Relaxed structures from a DFT study of a Si dangling bond (backed by three C) near the interface of nitrided SiO2 on the polar faces of 4H-SiC

They can include metastable forms and reference structures, such as a clean host or a free molecule. Learned potentials proposed many of the starting structures, and made any amorphous part.

A reaction's end (C83H4N13O62Si122, charge +1), relaxed in r2SCAN:
284
Lattice="11.0972 0 0 -0.4268 11.089 0 -0.4669 -0.38 26.8402" pbc="T T T"
C 7.985 0.702 0.546
C 2.025 2.06 0.715
C 3.286 7.289 0.694
C 0.208 7.949 0.687
C 10.128 2.94 0.797
C 6.341 6.516 0.756
N 5.005 1.379 0.925
C 1.215 5.059 0.865
N 8.374 8.787 0.888
N 5.405 9.567 0.867
N 2.449 10.251 0.943
N 10.543 10.972 0.899
N 7.094 3.609 0.973
N 4.192 4.285 0.974
N 9.25 5.825 1.008
Si 9.728 1.137 1.306
Si 6.68 1.903 1.349
Si 5.027 7.854 1.277
Si 1.994 8.552 1.33
Si 10.046 9.29 1.292
Si 7.103 10.009 1.251
Si 1.576 0.326 1.358
Si 3.756 2.589 1.359
Si 0.763 3.333 1.423
Si 8.776 4.136 1.428
Si 5.841 4.778 1.434
Si 2.944 5.516 1.424
Si 8.049 7.077 1.401
Si 4.138 10.759 1.358
Si -0.158 6.251 1.464
C 9.683 1.135 3.214
C 6.709 1.858 3.244
C 4.994 7.774 3.198
C 1.992 8.498 3.23
C 10.125 9.24 3.211
C 7.129 10.03 3.186
C 4.142 10.735 3.25
C 1.577 0.379 3.251
C 3.712 2.592 3.26
C 0.745 3.335 3.293
C 8.831 4.089 3.299
C 5.855 4.829 3.303
C 2.882 5.565 3.295
C -0.12 6.288 3.318
C 7.98 7.058 3.28
Si 8.838 10.488 3.841
Si 6.276 0.141 3.873
Si 3.287 0.871 3.887
Si 0.299 1.606 3.881
Si 8.407 2.354 3.885
Si 5.426 3.09 3.895
Si 2.453 3.83 3.909
Si 10.547 4.562 3.919
Si 7.557 5.329 3.917
Si 4.583 6.064 3.901
Si 1.591 6.788 3.904
Si 9.69 7.54 3.901
Si 6.699 8.299 3.855
Si 3.71 9.007 3.859
Si 0.722 9.74 3.869
C 6.276 0.139 5.781
C 3.29 0.875 5.787
C 0.3 1.609 5.779
C 8.412 2.352 5.784
C 5.432 3.094 5.789
C 2.447 3.836 5.798
C 10.549 4.57 5.803
C 7.557 5.325 5.803
C 4.58 6.064 5.794
C 1.588 6.792 5.799
C 9.689 7.538 5.793
C 6.695 8.284 5.77
C 3.711 9.005 5.773
C 0.727 9.738 5.773
C 8.836 10.482 5.754
Si 1.581 0.372 6.392
Si 9.69 1.112 6.387
Si 6.707 1.861 6.408
Si 3.727 2.602 6.405
Si 0.736 3.337 6.404
Si 8.834 4.085 6.401
Si 5.852 4.824 6.413
Si 2.875 5.564 6.409
Si -0.128 6.305 6.404
Si 7.979 7.051 6.409
Si 4.994 7.785 6.408
Si 2.008 8.515 6.414
Si 10.118 9.26 6.403
Si 7.129 10.001 6.396
Si 4.141 10.731 6.403
C 1.585 0.368 8.28
C 9.69 1.108 8.275
C 6.706 1.865 8.307
C 3.732 2.606 8.291
C 0.736 3.34 8.293
C 8.828 4.091 8.281
C 5.848 4.823 8.31
C 2.878 5.565 8.297
C -0.132 6.311 8.29
C 7.982 7.047 8.312
C 4.992 7.78 8.31
C 2.006 8.514 8.322
C 10.121 9.263 8.305
C 7.128 9.998 8.301
C 4.139 10.731 8.309
Si -0.115 -0.101 8.928
Si 7.988 0.634 8.924
Si 4.997 1.37 8.933
Si 2.034 2.083 8.885
Si 10.095 2.841 8.865
Si 7.131 3.595 8.93
Si 4.143 4.329 8.942
Si 1.164 5.098 8.889
Si 9.269 5.806 8.924
Si 6.272 6.547 8.93
Si 3.287 7.282 8.947
Si 0.293 8.025 8.946
Si 8.415 8.776 8.926
Si 5.419 9.501 8.931
Si 2.429 10.239 8.948
C 10.087 2.841 10.721
C -0.109 -0.092 10.842
C 7.99 0.642 10.835
C 4.992 1.37 10.836
C 2.043 2.074 10.753
C 7.138 3.601 10.834
C 1.165 5.112 10.758
C 9.275 5.803 10.841
C 6.275 6.547 10.84
C 8.417 8.783 10.833
C 5.414 9.491 10.845
C 4.146 4.332 10.859
C 3.277 7.274 10.871
C 0.28 8.022 10.864
C 2.423 10.234 10.867
Si 0.733 3.339 11.158
Si 9.714 1.15 11.438
Si 6.697 1.879 11.442
Si 8.865 4.064 11.441
Si 7.996 7.046 11.407
Si 7.123 10.012 11.421
Si 1.59 0.401 11.502
Si 3.703 2.604 11.464
Si 5.862 4.819 11.476
Si 2.845 5.54 11.493
Si -0.117 6.282 11.493
Si 4.982 7.757 11.457
Si 1.983 8.504 11.49
Si 10.124 9.287 11.474
Si 4.135 10.735 11.46
C 0.733 3.336 12.885
C 9.725 1.177 13.342
C 6.685 1.886 13.316
C 8 7.059 13.313
C 3.688 2.616 13.378
C 8.9 4.056 13.369
C 5.902 4.832 13.398
C 2.826 5.51 13.438
C 4.971 7.729 13.448
C 1.97 8.49 13.379
C 10.114 9.318 13.392
C 7.111 10.018 13.352
C 4.134 10.719 13.357
C 1.591 0.422 13.5
C -0.131 6.261 13.458
Si 6.698 8.274 13.712
Si 0.361 1.846 13.911
Si 8.406 2.361 13.937
Si 2.212 3.739 13.902
Si -0.373 4.387 13.918
Si 7.653 5.316 13.938
Si 3.669 9.006 13.941
Si 6.239 0.178 13.959
Si 3.328 0.897 14.017
Si 5.419 3.126 14.001
Si 9.691 7.596 13.975
Si 8.823 10.565 13.955
Si 4.549 5.944 14.072
Si 1.569 6.738 14.098
Si 0.722 9.752 14.081
C 0.736 3.304 15.21
O 7.939 5.48 15.547
O 3.636 0.969 15.641
O 8.389 2.194 15.577
O 3.497 8.938 15.566
O 8.531 10.731 15.585
N 6.296 0.408 15.701
O 4.567 5.69 15.713
N 9.466 7.8 15.684
N 5.376 3.107 15.762
H 6.339 8.313 15.768
H 7.105 8.385 15.778
N 0.736 9.426 15.825
N 1.638 6.799 15.873
Si 7.917 0.763 16.212
Si 5.049 1.469 16.312
H 0.723 3.275 16.299
Si 2.135 8.439 16.312
Si 8.99 6.322 16.453
O 10.362 5.453 16.693
Si -0.624 8.788 16.716
Si 5.016 4.495 16.755
Si 0.618 6.257 17.193
O 6.131 5.174 17.725
O 0.023 7.685 17.724
O 7.911 0.865 17.787
O 3.915 3.933 17.842
O 8.218 6.779 17.765
O 2.596 8.422 17.834
O 9.756 9.703 17.834
O 4.904 1.521 17.924
O 1.16 5.657 18.614
Si 6.875 6.347 18.553
O 5.957 7.68 18.691
O 0.278 0.656 18.835
Si 3.993 2.594 18.774
O 2.512 1.992 18.976
Si 10.009 10.477 19.235
Si 7.616 0.385 19.298
O 6.022 10.339 19.327
Si 2.466 8.857 19.376
O 2.072 10.424 19.37
Si 1.719 0.742 19.583
O 8.997 -0.249 19.8
Si 5.534 8.837 19.757
O 7.438 5.809 19.953
Si 0.683 6.371 20.041
O 3.945 8.773 20.006
O 7.41 1.738 20.147
O 10.142 6.211 20.118
O 1.425 7.835 20.095
O 4.63 2.816 20.229
O -0.375 9.806 20.563
Si 8.811 5.517 20.771
O 8.929 3.89 20.875
O 6.234 8.441 21.148
O 1.416 0.86 21.181
Si 7.919 2.709 21.358
O 1.196 5.647 21.398
Si 5.128 2.618 21.755
Si 0.209 10.666 21.84
O 6.548 3.386 21.917
O 5.436 1.072 22.153
O 8.578 6.142 22.23
O 7.586 10.427 22.163
O 8.655 1.832 22.505
Si 6.602 9.203 22.513
O 10.52 0.031 22.778
O 3.98 3.119 22.757
O 1.263 9.896 22.799
Si 8.967 0.321 23.009
Si 1.295 5.78 23.005
O 5.299 9.804 23.247
O 2.35 6.921 23.443
Si 5.274 0.235 23.532
Si 7.729 6.611 23.503
O 7.337 8.164 23.462
O 1.829 4.371 23.558
O 6.397 5.704 23.666
O -0.099 6.129 23.732
O 3.713 0.227 23.864
Si 3.184 3.66 24.046
Si 2.035 10.354 24.159
O 8.618 0.004 24.575
O 4.592 7.316 24.698
O 6.136 0.863 24.775
O 4.201 4.678 24.786
Si 5.297 5.859 24.83
O 8.635 6.534 24.819
Si 2.994 7.523 24.79
O 2.576 9.058 24.934
O 1.502 0.127 25.124
O 2.649 2.53 25.073
Si 10.126 6.05 25.095
O -0.057 2.155 25.205
O 8.266 2.365 25.346
Si 7.596 0.863 25.511
O 9.982 4.467 25.459
Si 1.421 1.649 25.677
Si 9.732 2.909 25.816
O 2.526 6.699 26.119
O -0.285 7.144 26.119
O 6.135 5.86 26.208
H 0.792 4.685 26.615

A reaction's end (C83H4N13O62Si122, charge +1), relaxed in HSE06:
284
Lattice="11.0972 0 0 -0.4268 11.089 0 -0.4669 -0.38 26.8402" pbc="T T T"
C 7.991 0.701 0.563
C 2.034 2.061 0.733
C 3.292 7.291 0.705
C 0.208 7.944 0.695
C 10.133 2.939 0.82
C 6.339 6.517 0.765
N 5.01 1.377 0.949
C 1.217 5.059 0.886
N 8.376 8.787 0.911
N 5.408 9.566 0.892
N 10.547 10.97 0.92
N 7.098 3.608 0.995
N 4.197 4.284 0.997
N 9.251 5.823 1.03
N 2.453 10.249 0.964
Si 9.733 1.133 1.327
Si 5.029 7.854 1.303
Si 1.995 8.55 1.346
Si 10.049 9.287 1.312
Si 7.106 10.007 1.274
Si 1.58 0.324 1.377
Si 6.685 1.902 1.369
Si 3.763 2.589 1.383
Si 0.769 3.332 1.444
Si 2.949 5.516 1.443
Si 8.049 7.076 1.42
Si 4.142 10.758 1.383
Si 8.778 4.136 1.451
Si 5.845 4.777 1.454
Si -0.158 6.249 1.484
C 9.686 1.133 3.229
C 4.995 7.773 3.216
C 1.994 8.496 3.243
C 10.128 9.238 3.224
C 7.131 10.03 3.201
C 1.58 0.379 3.265
C 6.713 1.856 3.259
C 3.715 2.591 3.277
C 0.749 3.334 3.309
C 8.834 4.088 3.317
C 5.858 4.829 3.319
C 2.884 5.565 3.31
C -0.118 6.288 3.335
C 7.98 7.057 3.294
C 4.144 10.733 3.268
Si 6.279 0.14 3.888
Si 3.289 0.87 3.902
Si 0.302 1.605 3.894
Si 8.409 2.352 3.899
Si 5.429 3.09 3.908
Si 2.456 3.829 3.923
Si 10.55 4.56 3.932
Si 7.559 5.329 3.931
Si 4.585 6.063 3.915
Si 1.593 6.787 3.917
Si 9.691 7.538 3.914
Si 6.7 8.299 3.869
Si 3.711 9.005 3.873
Si 0.724 9.738 3.881
Si 8.84 10.486 3.854
C 6.277 0.138 5.79
C 3.291 0.873 5.796
C 0.302 1.607 5.787
C 8.414 2.351 5.793
C 5.434 3.094 5.797
C 2.449 3.835 5.807
C 10.55 4.569 5.812
C 7.559 5.325 5.812
C 4.581 6.063 5.803
C 1.589 6.791 5.807
C 9.689 7.537 5.801
C 6.696 8.283 5.778
C 3.712 9.004 5.781
C 0.728 9.736 5.78
C 8.838 10.48 5.761
Si 1.583 0.37 6.397
Si 9.691 1.11 6.392
Si 6.708 1.86 6.415
Si 3.729 2.6 6.41
Si 0.738 3.335 6.409
Si 8.834 4.084 6.406
Si 5.853 4.824 6.42
Si 2.877 5.563 6.415
Si -0.127 6.304 6.409
Si 7.979 7.05 6.417
Si 4.995 7.784 6.416
Si 2.009 8.513 6.421
Si 10.119 9.258 6.409
Si 7.13 9.999 6.404
Si 4.142 10.729 6.411
C 1.585 0.366 8.28
C 9.691 1.105 8.275
C 6.707 1.864 8.307
C 3.734 2.604 8.292
C 0.737 3.338 8.296
C 8.828 4.09 8.282
C 5.848 4.822 8.313
C 2.878 5.563 8.298
C -0.133 6.31 8.29
C 7.982 7.046 8.314
C 4.993 7.778 8.311
C 2.006 8.512 8.323
C 10.12 9.262 8.307
C 7.128 9.996 8.302
C 4.14 10.728 8.311
Si -0.115 -0.103 8.926
Si 7.987 0.632 8.924
Si 4.998 1.368 8.932
Si 2.036 2.079 8.881
Si 10.093 2.839 8.859
Si 7.131 3.594 8.929
Si 4.145 4.328 8.942
Si 1.164 5.098 8.885
Si 9.268 5.805 8.925
Si 6.272 6.547 8.935
Si 3.288 7.28 8.949
Si 0.293 8.023 8.943
Si 8.413 8.774 8.929
Si 5.42 9.497 8.936
Si 2.43 10.237 8.947
C 2.046 2.07 10.746
C 10.085 2.838 10.712
C -0.108 -0.094 10.836
C 7.989 0.638 10.824
C 4.993 1.369 10.83
C 7.139 3.6 10.828
C 1.165 5.111 10.753
C 9.272 5.802 10.835
C 6.274 6.546 10.837
C 8.414 8.782 10.829
C 5.412 9.486 10.84
C 4.147 4.33 10.854
C 3.279 7.271 10.86
C 0.279 8.02 10.86
C 2.423 10.231 10.862
Si 0.732 3.336 11.136
Si 9.708 1.147 11.422
Si 6.699 1.876 11.43
Si 8.865 4.063 11.429
Si 7.988 7.05 11.415
Si 7.116 10.006 11.431
Si 4.139 10.73 11.449
Si 1.591 0.398 11.491
Si 3.705 2.602 11.453
Si 5.864 4.822 11.468
Si 2.846 5.542 11.481
Si -0.121 6.279 11.473
Si 4.984 7.753 11.476
Si 1.987 8.498 11.475
Si 10.117 9.286 11.455
C 0.733 3.332 12.862
C 9.729 1.174 13.326
C 6.684 1.888 13.303
C 7.996 7.062 13.298
C 7.106 10.017 13.321
C 4.135 10.716 13.342
C 3.687 2.615 13.366
C 8.904 4.05 13.357
C 5.905 4.833 13.388
C 2.824 5.502 13.423
C 4.963 7.721 13.407
C 1.969 8.486 13.369
C 10.11 9.313 13.383
C 1.591 0.419 13.487
C -0.129 6.255 13.465
Si 6.25 0.169 13.932
Si 0.36 1.842 13.884
Si 8.405 2.354 13.918
Si 2.212 3.735 13.877
Si -0.374 4.372 13.896
Si 7.659 5.323 13.907
Si 9.683 7.577 13.883
Si 6.682 8.276 13.918
Si 3.687 8.991 13.915
Si 8.797 10.568 13.917
Si 3.336 0.893 13.997
Si 5.42 3.127 13.984
Si 0.725 9.748 14.048
Si 4.551 5.957 14.051
Si 1.58 6.734 14.074
C 0.734 3.297 15.178
H 6.729 8.281 15.413
O 7.955 5.463 15.53
O 3.508 8.944 15.543
O 3.642 0.97 15.62
O 8.403 2.166 15.557
O 8.536 10.697 15.566
N 6.298 0.409 15.677
N 5.378 3.105 15.746
O 4.551 5.673 15.691
N 9.398 7.849 15.708
H 8.502 8.357 15.732
N 0.751 9.414 15.8
N 1.647 6.8 15.856
Si 7.916 0.74 16.183
Si 5.056 1.468 16.285
H 0.721 3.262 16.266
Si 2.164 8.433 16.275
Si 8.974 6.259 16.47
O 10.387 5.484 16.635
Si 5.011 4.491 16.731
Si -0.55 8.839 16.75
Si 0.649 6.259 17.174
O 6.127 5.18 17.702
O 0.007 7.666 17.697
O 7.92 0.839 17.759
O 3.928 3.929 17.837
O 8.212 6.768 17.755
O 2.566 8.425 17.811
O 9.813 9.732 17.848
O 4.906 1.518 17.898
Si 6.858 6.341 18.547
O 1.149 5.655 18.602
O 5.959 7.675 18.703
Si 4 2.582 18.755
O 0.259 0.699 18.873
O 2.516 1.984 18.951
Si 7.606 0.372 19.267
O 6.007 10.337 19.302
O 2.036 10.419 19.348
Si 10.011 10.508 19.264
Si 2.448 8.859 19.351
Si 1.72 0.754 19.584
Si 5.52 8.843 19.747
O 8.546 10.806 19.777
O 7.443 5.8 19.934
Si 0.674 6.368 20.036
O 3.928 8.776 19.972
O 7.413 1.722 20.12
O 10.137 6.191 20.108
O 1.402 7.838 20.061
O 4.617 2.778 20.221
O -0.377 9.845 20.589
O 8.922 3.869 20.844
Si 8.806 5.495 20.761
O 6.202 8.472 21.148
O 1.45 0.873 21.185
Si 7.909 2.693 21.332
O 1.19 5.672 21.4
Si 5.123 2.606 21.746
O 6.541 3.381 21.876
Si 0.222 10.704 21.86
O 5.447 1.073 22.174
O 8.575 6.101 22.224
O 7.635 10.4 22.166
O 8.628 1.825 22.491
Si 6.62 9.204 22.513
O 10.536 0.091 22.785
O 3.987 3.117 22.753
O 1.265 9.925 22.817
Si 8.972 0.33 23.014
Si 1.295 5.78 23.01
O 5.346 9.821 23.275
O 7.346 8.135 23.429
O 1.844 4.368 23.527
Si 7.737 6.587 23.5
O 2.338 6.922 23.461
Si 5.296 0.241 23.556
O 6.408 5.686 23.688
O -0.093 6.11 23.753
O 3.736 0.216 23.884
Si 3.189 3.66 24.038
Si 2.046 10.362 24.178
O 8.617 0.013 24.574
O 4.589 7.31 24.673
O 6.147 0.876 24.797
O 4.201 4.677 24.778
Si 5.296 5.858 24.837
O 8.648 6.532 24.81
Si 2.998 7.523 24.799
O 2.574 9.055 24.937
O 1.521 0.14 25.142
O 2.648 2.541 25.071
Si 10.131 6.046 25.115
O -0.044 2.166 25.232
O 8.285 2.361 25.366
Si 7.608 0.867 25.53
O 9.984 4.469 25.489
Si 1.432 1.66 25.697
Si 9.743 2.911 25.844
O 2.554 6.714 26.141
O -0.291 7.138 26.143
O 6.105 5.876 26.226
H 0.79 4.683 26.637

A reaction's end (C83H4N13O62Si122, charge +1), relaxed in HSE06:
284
Lattice="11.0972 0 0 -0.4268 11.089 0 -0.4669 -0.38 26.8402" pbc="T T T"
C 7.991 0.699 0.562
C 2.033 2.06 0.732
C 3.29 7.291 0.706
C 0.207 7.944 0.696
C 10.132 2.938 0.821
C 6.339 6.517 0.766
C 1.216 5.058 0.887
N 8.375 8.786 0.913
N 5.407 9.566 0.894
N 10.546 10.969 0.922
N 5.009 1.377 0.951
N 7.097 3.607 0.997
N 4.196 4.284 0.999
N 9.25 5.823 1.034
N 2.452 10.249 0.966
Si 9.732 1.133 1.326
Si 5.028 7.854 1.302
Si 1.993 8.549 1.347
Si 10.048 9.287 1.312
Si 7.105 10.007 1.274
Si 1.58 0.323 1.376
Si 6.684 1.901 1.369
Si 3.762 2.588 1.382
Si 0.768 3.331 1.442
Si 2.948 5.516 1.442
Si 8.048 7.076 1.421
Si 4.141 10.758 1.383
Si 8.777 4.135 1.451
Si 5.844 4.777 1.454
Si -0.159 6.248 1.484
C 9.685 1.133 3.231
C 4.994 7.773 3.217
C 1.993 8.496 3.245
C 10.127 9.238 3.226
C 7.131 10.029 3.203
C 1.58 0.379 3.267
C 6.713 1.856 3.26
C 3.715 2.591 3.278
C 0.748 3.333 3.31
C 8.833 4.087 3.318
C 5.858 4.829 3.32
C 2.884 5.565 3.311
C -0.119 6.287 3.336
C 7.979 7.057 3.296
C 4.143 10.733 3.269
Si 6.278 0.14 3.889
Si 3.288 0.87 3.902
Si 0.301 1.604 3.895
Si 8.409 2.352 3.9
Si 5.428 3.089 3.908
Si 2.455 3.829 3.923
Si 10.549 4.56 3.932
Si 7.558 5.329 3.932
Si 4.585 6.063 3.915
Si 1.592 6.787 3.918
Si 9.691 7.538 3.914
Si 6.7 8.299 3.87
Si 3.71 9.005 3.873
Si 0.724 9.738 3.882
Si 8.84 10.486 3.854
C 6.277 0.138 5.792
C 3.291 0.874 5.797
C 0.301 1.607 5.788
C 8.413 2.351 5.794
C 5.434 3.093 5.799
C 2.449 3.835 5.808
C 10.55 4.569 5.813
C 7.558 5.325 5.814
C 4.581 6.064 5.804
C 1.589 6.791 5.809
C 9.689 7.537 5.803
C 6.696 8.283 5.781
C 3.711 9.004 5.783
C 0.728 9.736 5.782
C 8.838 10.48 5.763
Si 1.582 0.37 6.398
Si 9.691 1.11 6.393
Si 6.708 1.86 6.416
Si 3.729 2.6 6.411
Si 0.737 3.335 6.41
Si 8.834 4.084 6.406
Si 5.853 4.823 6.42
Si 2.877 5.564 6.416
Si -0.127 6.304 6.41
Si 7.98 7.05 6.416
Si 4.995 7.785 6.416
Si 2.008 8.513 6.422
Si 10.119 9.259 6.41
Si 7.13 10 6.404
Si 4.141 10.73 6.411
C 1.585 0.366 8.282
C 9.691 1.106 8.277
C 6.707 1.864 8.311
C 3.734 2.605 8.294
C 0.737 3.339 8.297
C 8.828 4.09 8.284
C 5.848 4.822 8.314
C 2.879 5.564 8.3
C -0.132 6.311 8.292
C 7.982 7.046 8.316
C 4.993 7.779 8.314
C 2.006 8.513 8.326
C 10.121 9.262 8.309
C 7.128 9.997 8.305
C 4.139 10.729 8.313
Si -0.115 -0.103 8.929
Si 7.988 0.633 8.924
Si 4.997 1.369 8.934
Si 2.036 2.08 8.884
Si 10.094 2.84 8.862
Si 7.132 3.594 8.931
Si 4.144 4.328 8.944
Si 1.165 5.098 8.887
Si 9.27 5.805 8.925
Si 6.272 6.546 8.932
Si 3.287 7.28 8.949
Si 0.293 8.023 8.947
Si 8.415 8.775 8.927
Si 5.419 9.499 8.933
Si 2.429 10.238 8.949
C 2.045 2.07 10.748
C 10.085 2.839 10.715
C -0.109 -0.094 10.839
C 7.99 0.641 10.831
C 4.992 1.369 10.833
C 7.139 3.601 10.83
C 1.166 5.113 10.753
C 9.275 5.801 10.837
C 6.275 6.546 10.839
C 8.416 8.782 10.83
C 5.413 9.489 10.843
C 4.146 4.331 10.857
C 3.277 7.272 10.868
C 0.279 8.02 10.861
C 2.422 10.232 10.865
Si 0.733 3.338 11.14
Si 9.714 1.149 11.43
Si 6.696 1.878 11.434
Si 8.866 4.062 11.434
Si 7.996 7.045 11.4
Si 7.122 10.012 11.414
Si 1.59 0.4 11.498
Si 3.703 2.603 11.457
Si 5.862 4.818 11.472
Si 2.844 5.539 11.489
Si -0.117 6.28 11.488
Si 4.98 7.754 11.454
Si 1.982 8.501 11.482
Si 10.123 9.286 11.468
Si 4.135 10.733 11.453
C 0.732 3.335 12.865
C 9.726 1.176 13.332
C 6.684 1.886 13.306
C 8.001 7.059 13.303
C 7.108 10.018 13.34
C 4.133 10.717 13.347
C 3.686 2.617 13.368
C 8.903 4.053 13.356
C 5.904 4.83 13.39
C 2.825 5.506 13.43
C -0.133 6.257 13.447
C 4.97 7.726 13.439
C 1.968 8.486 13.37
C 10.112 9.317 13.382
C 1.589 0.421 13.489
Si 6.698 8.273 13.699
Si 6.238 0.179 13.945
Si 0.36 1.846 13.89
Si 8.406 2.359 13.923
Si 2.208 3.737 13.884
Si -0.372 4.384 13.899
Si 7.657 5.316 13.924
Si 3.667 9.002 13.929
Si 8.819 10.565 13.942
Si 3.328 0.897 14.002
Si 5.417 3.125 13.991
Si 9.691 7.594 13.962
Si 4.549 5.939 14.063
Si 1.566 6.735 14.088
Si 0.72 9.749 14.066
C 0.734 3.301 15.181
O 7.951 5.48 15.529
O 3.638 0.97 15.622
O 8.388 2.191 15.56
O 3.491 8.932 15.55
O 8.522 10.73 15.568
N 6.293 0.411 15.684
N 5.373 3.106 15.75
O 4.565 5.679 15.701
N 9.465 7.8 15.671
H 6.36 8.322 15.708
H 7.131 8.373 15.711
N 0.733 9.421 15.804
N 1.634 6.796 15.862
Si 7.913 0.764 16.192
Si 5.047 1.47 16.295
H 0.72 3.269 16.269
Si 2.127 8.437 16.291
Si 8.995 6.321 16.437
Si 5.018 4.491 16.746
O 10.366 5.453 16.678
Si -0.62 8.786 16.699
Si 0.616 6.259 17.182
O 6.132 5.178 17.71
O 8.216 6.774 17.745
O 0.019 7.683 17.707
O 7.904 0.865 17.766
O 3.929 3.929 17.842
O 2.578 8.438 17.814
O 9.781 9.708 17.821
O 4.899 1.518 17.904
Si 6.881 6.343 18.541
O 1.153 5.66 18.606
O 5.967 7.674 18.69
O 0.277 0.664 18.828
Si 3.994 2.584 18.763
O 2.511 1.987 18.953
Si 10.015 10.482 19.223
Si 7.616 0.376 19.273
O 6.023 10.333 19.3
Si 2.46 8.859 19.357
O 2.066 10.424 19.371
Si 1.718 0.745 19.572
Si 5.532 8.838 19.741
O 8.993 -0.264 19.767
O 7.45 5.806 19.937
Si 0.681 6.373 20.035
O 3.943 8.77 19.972
O 7.413 1.721 20.133
O 10.144 6.2 20.119
O 1.421 7.838 20.074
O 4.616 2.782 20.226
O -0.375 9.831 20.563
O 8.925 3.874 20.849
Si 8.813 5.5 20.761
O 6.216 8.462 21.142
O 1.419 0.877 21.168
Si 7.914 2.698 21.337
O 1.193 5.669 21.4
Si 5.127 2.608 21.75
Si 0.211 10.693 21.836
O 6.544 3.382 21.883
O 5.446 1.074 22.174
O 8.575 6.102 22.228
O 7.62 10.41 22.157
O 8.635 1.829 22.497
Si 6.618 9.203 22.505
O 10.527 0.068 22.773
O 3.992 3.118 22.758
O 1.262 9.93 22.801
Si 8.969 0.328 23.006
Si 1.296 5.778 23.008
O 5.337 9.815 23.263
O 7.35 8.144 23.429
O 1.842 4.365 23.531
Si 7.737 6.594 23.498
O 2.341 6.917 23.462
Si 5.292 0.236 23.55
O 6.405 5.698 23.689
O -0.09 6.109 23.756
O 3.732 0.213 23.88
Si 3.19 3.662 24.04
Si 2.038 10.363 24.164
O 8.617 0.011 24.569
O 4.586 7.316 24.688
O 6.145 0.865 24.795
O 4.199 4.683 24.782
Si 5.294 5.864 24.839
O 8.646 6.535 24.811
Si 2.992 7.525 24.799
O 2.56 9.056 24.93
O 1.517 0.141 25.134
O 2.65 2.542 25.075
Si 10.129 6.047 25.113
O -0.045 2.168 25.233
O 8.281 2.358 25.368
Si 7.607 0.862 25.524
O 9.978 4.47 25.492
Si 1.432 1.659 25.692
Si 9.74 2.91 25.842
O 2.546 6.719 26.143
O -0.294 7.137 26.145
O 6.106 5.875 26.228
H 0.788 4.684 26.637
